Relaxed structures from a DFT study of SiCl2I2 adsorbed on Si-terminated ZrSi2(021) (axes c < a < b)

They can include metastable forms and reference structures, such as a clean host or a free molecule. Learned potentials proposed many of the starting structures, and made any amorphous part.

A slab (Cl2I2Si37Zr18), relaxed in rev-vdW-DF2 with the first 30 atoms held:
59
Lattice="9.9472 0 0 -3.7619 9.2084 0 0 0 27.5" pbc="T T F"
Si 2.498 0.55 6
Si 4.559 3.619 6
Si 6.621 6.689 6
Si 7.399 1.712 6.352
Si -0.487 4.781 6.352
Si 1.575 7.851 6.352
Zr 9.669 0.187 7.045
Zr 1.783 3.256 7.045
Zr 3.845 6.326 7.045
Zr 4.782 1.242 7.301
Zr 6.844 4.311 7.301
Zr -1.041 7.381 7.301
Si -0.833 2.787 7.993
Si 1.229 5.856 7.993
Si 3.291 8.926 7.993
Si 2.007 0.879 8.345
Si 4.068 3.949 8.345
Si 6.13 7.018 8.345
Si 5.917 2.707 9.291
Si -1.969 5.777 9.291
Si 0.093 8.846 9.291
Si 8.756 0.8 9.642
Si 0.871 3.869 9.642
Si 2.932 6.939 9.642
Zr 3.141 2.345 10.335
Zr 5.202 5.414 10.335
Zr -2.683 8.484 10.335
Zr 6.14 0.33 10.591
Zr 8.202 3.4 10.591
Zr 0.316 6.469 10.591
Si 0.518 1.885 11.276
Si 2.573 4.946 11.277
Si 4.631 8.023 11.294
Si 5.4 3.044 11.663
Si -2.48 6.118 11.655
Si -0.415 9.198 11.66
Si 7.24 1.812 12.583
Si -0.656 4.893 12.59
Si 1.417 7.963 12.59
Si 2.274 2.928 13.019
Si 4.312 5.994 13.016
Si -3.563 9.091 13.001
Zr 6.629 4.447 13.629
Zr -1.254 7.529 13.623
Zr 4.578 1.379 13.66
Zr -0.384 2.495 13.87
Zr 1.669 5.55 13.861
Zr 3.73 8.624 13.955
Si 6.037 7.099 14.425
Si 1.817 0.998 14.547
Si 3.883 4.07 14.556
Si 7.038 1.989 14.918
Si -0.857 5.033 14.927
Si 1.161 8.08 14.918
I 4.429 8.032 16.863
I 5.183 1.668 17.971
Cl 1.077 7.242 18.514
Si 2.524 8.719 18.523
Cl 3.311 8.828 20.425

A slab (Cl2I2Si37Zr18), relaxed in rev-vdW-DF2 with the first 30 atoms held:
59
Lattice="9.9472 0 0 -3.7619 9.2084 0 0 0 27.5" pbc="T T F"
Si 2.498 0.55 6
Si 4.559 3.619 6
Si 6.621 6.689 6
Si 7.399 1.712 6.352
Si -0.487 4.781 6.352
Si 1.575 7.851 6.352
Zr 9.669 0.187 7.045
Zr 1.783 3.256 7.045
Zr 3.845 6.326 7.045
Zr 4.782 1.242 7.301
Zr 6.844 4.311 7.301
Zr -1.041 7.381 7.301
Si -0.833 2.787 7.993
Si 1.229 5.856 7.993
Si 3.291 8.926 7.993
Si 2.007 0.879 8.345
Si 4.068 3.949 8.345
Si 6.13 7.018 8.345
Si 5.917 2.707 9.291
Si -1.969 5.777 9.291
Si 0.093 8.846 9.291
Si 8.756 0.8 9.642
Si 0.871 3.869 9.642
Si 2.932 6.939 9.642
Zr 3.141 2.345 10.335
Zr 5.202 5.414 10.335
Zr -2.683 8.484 10.335
Zr 6.14 0.33 10.591
Zr 8.202 3.4 10.591
Zr 0.316 6.469 10.591
Si 0.513 1.883 11.273
Si 2.57 4.949 11.292
Si 4.637 8.027 11.291
Si 5.401 3.046 11.656
Si -2.477 6.127 11.656
Si -0.413 9.186 11.655
Si 7.233 1.81 12.598
Si -0.64 4.897 12.598
Si 1.424 7.952 12.59
Si 2.24 2.929 13.007
Si 4.3 6.02 12.993
Si -3.564 9.097 13.007
Zr 4.564 1.389 13.64
Zr 6.617 4.464 13.611
Zr -1.26 7.528 13.64
Zr -0.399 2.495 13.857
Zr 1.675 5.562 13.938
Zr 3.731 8.624 13.938
Si 3.93 4.04 14.423
Si 5.994 7.112 14.423
Si 1.806 1.014 14.553
Si 7.004 2.012 14.931
Si -0.914 5.033 14.931
Si 1.15 8.136 14.91
I 1.712 5.279 17.168
I 4.009 8.698 17.167
Cl 5.423 5.267 17.756
Si 3.746 6.394 18.116
Cl 3.488 6.568 20.145

A slab (Cl2I2Si37Zr18), relaxed in rev-vdW-DF2 with the first 30 atoms held:
59
Lattice="9.9472 0 0 -3.7619 9.2084 0 0 0 27.5" pbc="T T F"
Si 2.498 0.55 6
Si 4.559 3.619 6
Si 6.621 6.689 6
Si 7.399 1.712 6.352
Si -0.487 4.781 6.352
Si 1.575 7.851 6.352
Zr 9.669 0.187 7.045
Zr 1.783 3.256 7.045
Zr 3.845 6.326 7.045
Zr 4.782 1.242 7.301
Zr 6.844 4.311 7.301
Zr -1.041 7.381 7.301
Si -0.833 2.787 7.993
Si 1.229 5.856 7.993
Si 3.291 8.926 7.993
Si 2.007 0.879 8.345
Si 4.068 3.949 8.345
Si 6.13 7.018 8.345
Si 5.917 2.707 9.291
Si -1.969 5.777 9.291
Si 0.093 8.846 9.291
Si 8.756 0.8 9.642
Si 0.871 3.869 9.642
Si 2.932 6.939 9.642
Zr 3.141 2.345 10.335
Zr 5.202 5.414 10.335
Zr -2.683 8.484 10.335
Zr 6.14 0.33 10.591
Zr 8.202 3.4 10.591
Zr 0.316 6.469 10.591
Si 0.506 1.878 11.269
Si 2.577 4.96 11.269
Si 4.645 8.016 11.282
Si 5.402 3.071 11.671
Si -2.501 6.134 11.696
Si -0.438 9.185 11.671
Si 7.226 1.84 12.582
Si -0.687 4.916 12.601
Si 1.391 7.963 12.582
Si 2.212 2.968 12.911
Si 4.273 5.977 12.993
Si -3.556 9.131 12.993
Zr 4.551 1.398 13.633
Zr 6.6 4.472 13.734
Zr -1.282 7.546 13.734
Zr -0.408 2.516 13.855
Zr 1.64 5.565 13.855
Zr 3.719 8.638 13.867
Si 5.908 7.167 14.406
Si 1.859 1.113 14.488
Si 3.795 3.997 14.488
Si 7.024 1.94 14.916
Si -0.842 5.02 14.95
Si 1.222 8.111 14.916
I 5.647 4.781 16.736
I -1.928 8.31 16.738
Si -2.338 6.023 17.978
Cl -0.66 4.895 18.461
Cl 6.776 6.582 19.795

A slab (Cl2I2Si37Zr18), relaxed in rev-vdW-DF2 with the first 30 atoms held:
59
Lattice="9.9472 0 0 -3.7619 9.2084 0 0 0 27.5" pbc="T T F"
Si 2.498 0.55 6
Si 4.559 3.619 6
Si 6.621 6.689 6
Si 7.399 1.712 6.352
Si -0.487 4.781 6.352
Si 1.575 7.851 6.352
Zr 9.669 0.187 7.045
Zr 1.783 3.256 7.045
Zr 3.845 6.326 7.045
Zr 4.782 1.242 7.301
Zr 6.844 4.311 7.301
Zr -1.041 7.381 7.301
Si -0.833 2.787 7.993
Si 1.229 5.856 7.993
Si 3.291 8.926 7.993
Si 2.007 0.879 8.345
Si 4.068 3.949 8.345
Si 6.13 7.018 8.345
Si 5.917 2.707 9.291
Si -1.969 5.777 9.291
Si 0.093 8.846 9.291
Si 8.756 0.8 9.642
Si 0.871 3.869 9.642
Si 2.932 6.939 9.642
Zr 3.141 2.345 10.335
Zr 5.202 5.414 10.335
Zr -2.683 8.484 10.335
Zr 6.14 0.33 10.591
Zr 8.202 3.4 10.591
Zr 0.316 6.469 10.591
Si 0.509 1.887 11.294
Si 2.58 4.956 11.277
Si 4.636 8.016 11.276
Si 5.41 3.058 11.663
Si -2.487 6.114 11.66
Si -0.416 9.19 11.655
Si 7.246 1.821 12.584
Si -0.65 4.885 12.59
Si 1.408 7.965 12.589
Si 2.267 2.949 13.016
Si 4.335 5.996 13.019
Si -3.578 9.069 13.001
Zr 4.576 1.39 13.629
Zr -1.259 7.522 13.623
Zr 6.64 4.449 13.66
Zr 1.678 5.565 13.86
Zr 3.73 8.62 13.87
Zr -0.387 2.495 13.955
Si 1.897 0.935 14.425
Si 5.948 7.149 14.547
Si 3.885 4.075 14.556
Si 7.006 1.941 14.918
Si -0.856 5.078 14.918
Si 1.202 8.098 14.927
I 0.425 2.075 16.864
I 6.602 3.776 17.977
Si -0.93 3.582 18.522
Cl -0.115 5.482 18.502
Cl -0.722 2.821 20.427

A slab (Cl2I2Si37Zr18), relaxed in rev-vdW-DF2 with the first 30 atoms held:
59
Lattice="9.9472 0 0 -3.7619 9.2084 0 0 0 27.5" pbc="T T F"
Si 2.498 0.55 6
Si 4.559 3.619 6
Si 6.621 6.689 6
Si 7.399 1.712 6.352
Si -0.487 4.781 6.352
Si 1.575 7.851 6.352
Zr 9.669 0.187 7.045
Zr 1.783 3.256 7.045
Zr 3.845 6.326 7.045
Zr 4.782 1.242 7.301
Zr 6.844 4.311 7.301
Zr -1.041 7.381 7.301
Si -0.833 2.787 7.993
Si 1.229 5.856 7.993
Si 3.291 8.926 7.993
Si 2.007 0.879 8.345
Si 4.068 3.949 8.345
Si 6.13 7.018 8.345
Si 5.917 2.707 9.291
Si -1.969 5.777 9.291
Si 0.093 8.846 9.291
Si 8.756 0.8 9.642
Si 0.871 3.869 9.642
Si 2.932 6.939 9.642
Zr 3.141 2.345 10.335
Zr 5.202 5.414 10.335
Zr -2.683 8.484 10.335
Zr 6.14 0.33 10.591
Zr 8.202 3.4 10.591
Zr 0.316 6.469 10.591
Si 0.515 1.891 11.27
Si 2.584 4.946 11.282
Si 4.63 8.017 11.27
Si 3.34 0.001 11.671
Si 5.385 3.064 11.695
Si -2.499 6.116 11.671
Si 7.199 1.846 12.601
Si -0.67 4.893 12.581
Si 1.403 7.978 12.581
Si -3.612 9.108 12.912
Si 2.212 2.908 12.993
Si 4.33 6.061 12.993
Zr -1.273 7.537 13.633
Zr 4.538 1.402 13.733
Zr 6.604 4.477 13.733
Zr -0.422 2.495 13.855
Zr 1.658 5.568 13.868
Zr 3.716 8.656 13.855
Si 3.848 4.097 14.407
Si 1.734 0.928 14.489
Si 5.982 7.252 14.489
Si -0.839 5.042 14.915
Si 1.201 8.079 14.915
Si 7.043 1.951 14.951
I 3.596 1.702 16.729
I 5.971 5.237 16.729
Si 5.588 2.928 17.955
Cl 7.265 1.801 18.452
Cl 4.756 3.489 19.774
